Relaxed surfaces of CuAgPd2 (P4/mmm)

Miller indices refer to the conventional cell with roughly a = 2.9 Å, c = 7.3 Å. A slab's termination, or an adsorbate's site, needn't be the most stable one. Unless it was free, the lattice is the bulk crystal's, which may come from another functional.

A (102) slab (4 Ag, 4 Cu and 8 Pd atoms), relaxed in RPBE:
16
Lattice="2.8753 0 0 0 9.4949 0 0 0 21.4839" pbc="T T F"
Pd 1.438 0.415 7.245
Ag 0 2.975 7.225
Cu 0 7.686 7.403
Pd 1.438 5.48 7.46
Pd 1.438 8.222 9.545
Ag 0 1.24 9.566
Cu 0 5.985 9.641
Pd 1.438 3.74 9.665
Cu 0 4.298 11.843
Pd 1.438 6.543 11.819
Pd 1.438 2.06 11.939
Ag 0 9.043 11.918
Pd 1.438 4.802 14.023
Cu 0 2.596 14.081
Pd 1.438 0.373 14.239
Ag 0 7.308 14.259

A (102) slab with O added as an adsorbate (8 Ag, 8 Cu, 1 O and 16 Pd atoms), relaxed in RPBE with the first 16 atoms held:
33
Lattice="5.7505 0 0 0 9.4949 0 0 0 21.4839" pbc="T T F"
Pd 1.438 0.415 5.995
Pd 4.313 0.415 5.995
Ag 0 2.975 5.975
Ag 2.875 2.975 5.975
Pd 1.438 5.48 6.21
Pd 4.313 5.48 6.21
Cu 0 7.686 6.153
Cu 2.875 7.686 6.153
Ag 0 1.24 8.316
Ag 2.875 1.24 8.316
Pd 1.438 8.222 8.295
Pd 4.313 8.222 8.295
Pd 1.438 3.74 8.415
Pd 4.313 3.74 8.415
Cu 0 5.985 8.391
Cu 2.875 5.985 8.391
Cu 0 4.313 10.589
Cu 2.875 4.31 10.579
Pd 1.439 6.56 10.556
Pd 4.312 6.56 10.556
Pd 1.428 2.074 10.698
Pd 4.323 2.074 10.698
Ag 0 9.056 10.674
Ag 2.875 9.062 10.68
Pd 1.446 4.846 12.748
Pd 4.305 4.846 12.748
Cu 2.875 2.645 12.8
Cu 0 2.685 12.926
Ag 0 7.303 12.991
Ag 2.875 7.328 12.984
Pd 1.503 0.37 13.052
Pd 4.248 0.37 13.052
O 0 1.212 14.11

A (102) slab with O added as an adsorbate (8 Ag, 8 Cu, 1 O and 16 Pd atoms), relaxed in RPBE with the first 16 atoms held:
33
Lattice="5.7505 0 0 0 9.4949 0 0 0 21.4839" pbc="T T F"
Pd 1.438 0.415 5.995
Pd 4.313 0.415 5.995
Ag 0 2.975 5.975
Ag 2.875 2.975 5.975
Pd 1.438 5.48 6.21
Pd 4.313 5.48 6.21
Cu 0 7.686 6.153
Cu 2.875 7.686 6.153
Ag 0 1.24 8.316
Ag 2.875 1.24 8.316
Pd 1.438 8.222 8.295
Pd 4.313 8.222 8.295
Pd 1.438 3.74 8.415
Pd 4.313 3.74 8.415
Cu 0 5.985 8.391
Cu 2.875 5.985 8.391
Cu 0.014 4.314 10.563
Cu 2.861 4.314 10.563
Pd 4.313 6.549 10.556
Pd 1.438 6.558 10.574
Ag 2.881 9.052 10.648
Ag 5.744 9.052 10.648
Pd 1.438 2.058 10.708
Pd 4.313 2.105 10.784
Pd 1.438 4.848 12.748
Pd 4.313 4.787 12.715
Pd 1.438 0.269 12.97
Pd 4.313 0.296 12.972
Cu 2.909 2.517 12.979
Cu 5.717 2.517 12.979
Ag 2.883 7.286 12.988
Ag 5.743 7.286 12.988
O 1.438 3.207 13.96

A (102) slab with O added as an adsorbate (8 Ag, 8 Cu, 1 O and 16 Pd atoms), relaxed in RPBE with the first 16 atoms held:
33
Lattice="5.7505 0 0 0 9.4949 0 0 0 21.4839" pbc="T T F"
Pd 1.438 0.415 5.995
Pd 4.313 0.415 5.995
Ag 0 2.975 5.975
Ag 2.875 2.975 5.975
Pd 1.438 5.48 6.21
Pd 4.313 5.48 6.21
Cu 0 7.686 6.153
Cu 2.875 7.686 6.153
Ag 0 1.24 8.316
Ag 2.875 1.24 8.316
Pd 1.438 8.222 8.295
Pd 4.313 8.222 8.295
Pd 1.438 3.74 8.415
Pd 4.313 3.74 8.415
Cu 0 5.985 8.391
Cu 2.875 5.985 8.391
Cu 0 4.314 10.573
Cu 2.875 4.302 10.603
Pd 1.443 6.533 10.576
Pd 4.307 6.533 10.576
Ag 0 9.04 10.644
Ag 2.875 9.05 10.647
Pd 1.42 2.069 10.708
Pd 4.331 2.069 10.708
Cu 2.875 2.568 12.815
Pd 1.483 4.827 12.818
Pd 4.268 4.827 12.818
Pd 1.445 0.344 12.966
Pd 4.305 0.344 12.966
Cu 0 2.519 12.982
Ag 0 7.349 12.989
Ag 2.875 7.325 12.987
O 0 4.106 14.008

A (102) slab with OH added as an adsorbate (8 Ag, 8 Cu, 1 H, 1 O and 16 Pd atoms), relaxed in RPBE with the first 16 atoms held:
34
Lattice="5.7505 0 0 0 9.4949 0 0 0 21.4839" pbc="T T F"
Pd 1.438 0.415 5.995
Pd 4.313 0.415 5.995
Ag 0 2.975 5.975
Ag 2.875 2.975 5.975
Pd 1.438 5.48 6.21
Pd 4.313 5.48 6.21
Cu 0 7.686 6.153
Cu 2.875 7.686 6.153
Ag 0 1.24 8.316
Ag 2.875 1.24 8.316
Pd 1.438 8.222 8.295
Pd 4.313 8.222 8.295
Pd 1.438 3.74 8.415
Pd 4.313 3.74 8.415
Cu 0 5.985 8.391
Cu 2.875 5.985 8.391
Cu 0.007 4.318 10.559
Cu 2.869 4.318 10.559
Pd 1.438 6.557 10.571
Pd 4.313 6.563 10.552
Ag 2.877 9.061 10.647
Ag 5.749 9.061 10.647
Pd 1.438 2.083 10.737
Pd 4.313 2.103 10.771
Pd 4.313 4.822 12.712
Pd 1.438 4.861 12.722
Pd 1.438 0.29 12.959
Pd 4.313 0.283 12.98
Cu 2.97 2.542 12.966
Cu 5.656 2.542 12.966
Ag 2.881 7.299 12.999
Ag 5.745 7.299 12.999
O 1.438 3.087 14.181
H 1.438 3.221 15.142

A (102) slab with OH added as an adsorbate (8 Ag, 8 Cu, 1 H, 1 O and 16 Pd atoms), relaxed in RPBE with the first 16 atoms held:
34
Lattice="5.7505 0 0 0 9.4949 0 0 0 21.4839" pbc="T T F"
Pd 1.438 0.415 5.995
Pd 4.313 0.415 5.995
Ag 0 2.975 5.975
Ag 2.875 2.975 5.975
Pd 1.438 5.48 6.21
Pd 4.313 5.48 6.21
Cu 0 7.686 6.153
Cu 2.875 7.686 6.153
Ag 0 1.24 8.316
Ag 2.875 1.24 8.316
Pd 1.438 8.222 8.295
Pd 4.313 8.222 8.295
Pd 1.438 3.74 8.415
Pd 4.313 3.74 8.415
Cu 0 5.985 8.391
Cu 2.875 5.985 8.391
Cu 2.893 4.318 10.583
Cu 5.747 4.329 10.584
Pd 4.305 6.544 10.588
Pd 1.442 6.568 10.552
Pd 1.405 2.087 10.707
Pd 4.329 2.085 10.712
Ag 2.878 9.07 10.654
Ag 5.749 9.055 10.651
Pd 1.495 4.886 12.728
Cu 2.834 2.615 12.784
Pd 4.349 4.855 12.802
Pd 1.459 0.365 12.973
Pd 4.32 0.394 12.971
Cu 0.096 2.611 12.963
Ag 0.025 7.36 13
Ag 2.901 7.353 13.001
O 5.12 3.622 14.485
H 4.433 3.113 14.952

A (102) slab with OH added as an adsorbate (8 Ag, 8 Cu, 1 H, 1 O and 16 Pd atoms), relaxed in RPBE with the first 16 atoms held:
34
Lattice="5.7505 0 0 0 9.4949 0 0 0 21.4839" pbc="T T F"
Pd 1.438 0.415 5.995
Pd 4.313 0.415 5.995
Ag 0 2.975 5.975
Ag 2.875 2.975 5.975
Pd 1.438 5.48 6.21
Pd 4.313 5.48 6.21
Cu 0 7.686 6.153
Cu 2.875 7.686 6.153
Ag 0 1.24 8.316
Ag 2.875 1.24 8.316
Pd 1.438 8.222 8.295
Pd 4.313 8.222 8.295
Pd 1.438 3.74 8.415
Pd 4.313 3.74 8.415
Cu 0 5.985 8.391
Cu 2.875 5.985 8.391
Cu 0 4.333 10.572
Cu 2.875 4.321 10.569
Pd 1.442 6.569 10.558
Pd 4.308 6.569 10.558
Pd 1.414 2.094 10.725
Pd 4.336 2.094 10.725
Ag 0 9.061 10.654
Ag 2.875 9.075 10.653
Pd 1.445 4.853 12.736
Pd 4.306 4.853 12.736
Cu 2.875 2.616 12.82
Pd 1.446 0.363 12.966
Pd 4.305 0.363 12.966
Cu 0 2.641 12.966
Ag 0 7.332 13
Ag 2.875 7.334 12.991
O 0 2.956 14.8
H 0 3.895 15.058
